Relaxed crystal structures

Rb3K3Zn4Sn3Se13 (R3m), relaxed in r2SCAN+rVV10:
{"group": "R3m", "cell": {"a": 14.584, "c": 15.061}, "sites": [["Rb", "9b", 0.1534, 0.8466, 0], ["K", "9b", 0.1872, 0.8128, 0.2932], ["Zn", "3a", 0, 0, 0.6512], ["Zn", "9b", 0.2392, 0.7608, 0.5279], ["Sn", "9b", 0.1507, 0.8493, 0.7225], ["Se", "3a", 0, 0, 0.8112], ["Se", "9b", 0.09, 0.91, 0.5878], ["Se", "9b", 0.2482, 0.7518, 0.6883], ["Se", "18c", 0.0525, 0.3781, 0.4767]]}
